Relaxed structures from a DFT study of WCl5 adsorbed on bare Cu(111)

They can include metastable forms and reference structures, such as a clean host or a free molecule. Learned potentials proposed many of the starting structures, and made any amorphous part.

A slab (5 Cl, 64 Cu and 1 W atoms, net moment 2.3 μB), relaxed in r2SCAN+rVV10 with the first 32 atoms held:
70
Lattice="10.07 0 0 -5.035 8.7209 0 0 0 27" pbc="T T F"
Cu 0 1.454 5
Cu 2.518 1.454 5
Cu 5.035 1.454 5
Cu 7.553 1.454 5
Cu -1.259 3.634 5
Cu 1.259 3.634 5
Cu 3.776 3.634 5
Cu 6.294 3.634 5
Cu -2.518 5.814 5
Cu 0 5.814 5
Cu 2.518 5.814 5
Cu 5.035 5.814 5
Cu -3.776 7.994 5
Cu -1.259 7.994 5
Cu 1.259 7.994 5
Cu 3.776 7.994 5
Cu 1.259 0.727 7.056
Cu 3.776 0.727 7.056
Cu 6.294 0.727 7.056
Cu 8.811 0.727 7.056
Cu 0 2.907 7.056
Cu 2.518 2.907 7.056
Cu 5.035 2.907 7.056
Cu 7.553 2.907 7.056
Cu -1.259 5.087 7.056
Cu 1.259 5.087 7.056
Cu 3.776 5.087 7.056
Cu 6.294 5.087 7.056
Cu -2.518 7.267 7.056
Cu 0 7.267 7.056
Cu 2.518 7.267 7.056
Cu 5.035 7.267 7.056
Cu 2.49 0.005 9.105
Cu 4.99 0.014 9.11
Cu 7.519 0.017 9.085
Cu 10.051 0.006 9.119
Cu 1.226 2.191 9.082
Cu 3.753 2.198 9.087
Cu 6.261 2.206 9.106
Cu 8.779 2.212 9.117
Cu 7.523 4.345 9.088
Cu -0.04 4.386 9.105
Cu 2.493 4.383 9.087
Cu 5.023 4.386 9.141
Cu -1.273 6.569 9.09
Cu 1.214 6.55 9.113
Cu 3.751 6.553 9.103
Cu 6.237 6.574 9.092
Cu -2.577 5.818 10.97
Cu -0.036 1.476 11.112
Cu 2.479 1.499 11.095
Cu 4.986 1.472 11.101
Cu 7.519 1.456 11.117
Cu 1.242 3.639 11.092
Cu 3.712 3.642 11.103
Cu 2.465 5.831 11.101
Cu 1.221 8.024 11.116
Cu 3.718 8.038 11.117
Cu -1.278 3.64 11.18
Cu 6.254 3.637 11.231
Cu -0.022 5.847 11.182
Cu 4.975 5.85 11.212
Cu -3.811 8.034 11.184
Cu -1.286 8.03 11.183
Cl -0.817 4.847 13.256
Cl -2.582 7.932 13.293
W 6.825 5.52 13.398
Cl 6.21 3.205 13.536
Cl 4.519 6.152 13.505
Cl -2.866 5.683 15.664

A slab (5 Cl, 64 Cu and 1 W atoms, net moment 2 μB), relaxed in rev-vdW-DF2 with the first 32 atoms held:
70
Lattice="10.204 0 0 -5.102 8.8369 0 0 0 27.3591" pbc="T T F"
Cu 0 1.473 5.066
Cu 2.551 1.473 5.066
Cu 5.102 1.473 5.066
Cu 7.653 1.473 5.066
Cu -1.276 3.682 5.066
Cu 1.276 3.682 5.066
Cu 3.826 3.682 5.066
Cu 6.378 3.682 5.066
Cu -2.551 5.891 5.066
Cu 0 5.891 5.066
Cu 2.551 5.891 5.066
Cu 5.102 5.891 5.066
Cu -3.826 8.1 5.066
Cu -1.276 8.1 5.066
Cu 1.276 8.1 5.066
Cu 3.826 8.1 5.066
Cu 1.276 0.737 7.15
Cu 3.826 0.737 7.15
Cu 6.378 0.737 7.15
Cu 8.928 0.737 7.15
Cu 0 2.946 7.15
Cu 2.551 2.946 7.15
Cu 5.102 2.946 7.15
Cu 7.653 2.946 7.15
Cu -1.276 5.155 7.15
Cu 1.276 5.155 7.15
Cu 3.826 5.155 7.15
Cu 6.378 5.155 7.15
Cu -2.551 7.364 7.15
Cu 0 7.364 7.15
Cu 2.552 7.364 7.15
Cu 5.102 7.364 7.15
Cu 2.51 0.01 9.218
Cu 5.073 0.017 9.185
Cu 7.64 0.015 9.227
Cu 1.249 2.225 9.202
Cu 3.797 2.24 9.218
Cu 6.348 2.237 9.217
Cu 8.906 2.221 9.21
Cu -0.021 4.433 9.21
Cu 5.076 4.42 9.195
Cu -1.314 6.64 9.217
Cu 1.256 6.631 9.227
Cu 6.363 6.649 9.196
Cu 3.763 6.664 9.226
Cu 10.181 0.002 9.255
Cu 2.538 4.437 9.256
Cu 7.606 4.445 9.257
Cu 5.044 5.925 11.133
Cu 5.066 1.464 11.235
Cu 7.62 1.508 11.247
Cu -0.047 5.902 11.247
Cu -1.285 8.136 11.235
Cu 1.218 8.134 11.238
Cu -0.025 1.516 11.265
Cu 2.509 1.497 11.253
Cu -1.305 3.699 11.275
Cu 1.225 3.682 11.265
Cu 3.801 3.668 11.327
Cu 6.35 3.691 11.324
Cu -2.572 5.911 11.324
Cu -3.827 8.13 11.326
Cu 2.496 5.907 11.372
Cu 3.785 8.14 11.372
Cl 5.028 3.882 13.47
Cl -3.399 6.963 13.47
W 4.41 6.291 13.585
Cl 2.114 5.671 13.713
Cl 3.797 8.589 13.713
Cl 4.766 6.086 15.854

A slab (5 Cl, 64 Cu and 1 W atoms, net moment 2 μB), relaxed in vdW-DF2 with the first 32 atoms held:
70
Lattice="10.6168 0 0 -5.3084 9.1944 0 0 0 28.4661" pbc="T T F"
Cu 0 1.533 5.271
Cu 2.655 1.533 5.271
Cu 5.308 1.533 5.271
Cu 7.963 1.533 5.271
Cu -1.327 3.831 5.271
Cu 1.327 3.831 5.271
Cu 3.981 3.831 5.271
Cu 6.636 3.831 5.271
Cu -2.655 6.13 5.271
Cu 0 6.13 5.271
Cu 2.655 6.13 5.271
Cu 5.308 6.13 5.271
Cu -3.981 8.428 5.271
Cu -1.327 8.428 5.271
Cu 1.327 8.428 5.271
Cu 3.981 8.428 5.271
Cu 1.327 0.766 7.439
Cu 3.981 0.766 7.439
Cu 6.636 0.766 7.439
Cu 9.289 0.766 7.439
Cu 0 3.065 7.439
Cu 2.655 3.065 7.439
Cu 5.308 3.065 7.439
Cu 7.963 3.065 7.439
Cu -1.327 5.363 7.439
Cu 1.327 5.363 7.439
Cu 3.981 5.363 7.439
Cu 6.636 5.363 7.439
Cu -2.655 7.662 7.439
Cu 0 7.662 7.439
Cu 2.655 7.662 7.439
Cu 5.308 7.662 7.439
Cu 2.636 0.014 9.56
Cu 5.285 0.004 9.554
Cu 10.584 0.006 9.587
Cu 1.314 2.312 9.563
Cu 3.964 2.335 9.598
Cu 6.614 2.303 9.559
Cu 9.267 2.312 9.569
Cu -0.015 4.612 9.569
Cu 2.653 4.615 9.634
Cu 5.28 4.609 9.593
Cu 7.936 4.635 9.6
Cu -1.384 6.902 9.605
Cu 1.314 6.894 9.592
Cu 3.943 6.921 9.622
Cu 6.604 6.899 9.602
Cu 2.65 9.192 9.606
Cu 5.301 1.508 11.694
Cu 7.948 1.549 11.71
Cu -0.01 1.583 11.698
Cu 2.629 1.551 11.706
Cu -1.341 3.835 11.714
Cu 1.28 3.829 11.706
Cu 6.644 3.789 11.665
Cu -0.055 6.135 11.688
Cu 5.225 6.134 11.712
Cu -3.962 8.499 11.668
Cu -1.34 8.456 11.711
Cu 1.281 8.457 11.701
Cu 3.978 3.798 11.824
Cu -2.698 6.149 11.826
Cu 2.587 6.149 11.806
Cu 3.974 8.479 11.807
Cl -3.459 6.138 14.19
Cl 4.53 3.708 14.313
Cl 4.582 8.592 14.297
Cl 2.225 6.179 14.388
W 4.618 6.151 14.464
Cl 5.086 6.138 16.741

The free adsorbate (5 Cl and 1 W atoms, net moment 1 μB), relaxed in rev-vdW-DF2:
6
pbc="F F F"
W -0.037 0.005 -0.012
Cl 0.767 0.28 -2.167
Cl -2.146 0.082 -0.749
Cl -0.768 -0.283 2.166
Cl 1.1 -1.928 0.139
Cl 1.083 1.845 0.624

The free adsorbate (5 Cl and 1 W atoms, net moment 1 μB), relaxed in vdW-DF2:
6
pbc="F F F"
W -0.035 -0.008 -0.013
Cl 0.772 0.287 -2.217
Cl -2.183 0.1 -0.76
Cl -0.796 -0.289 2.208
Cl 1.14 -1.962 0.149
Cl 1.101 1.872 0.633
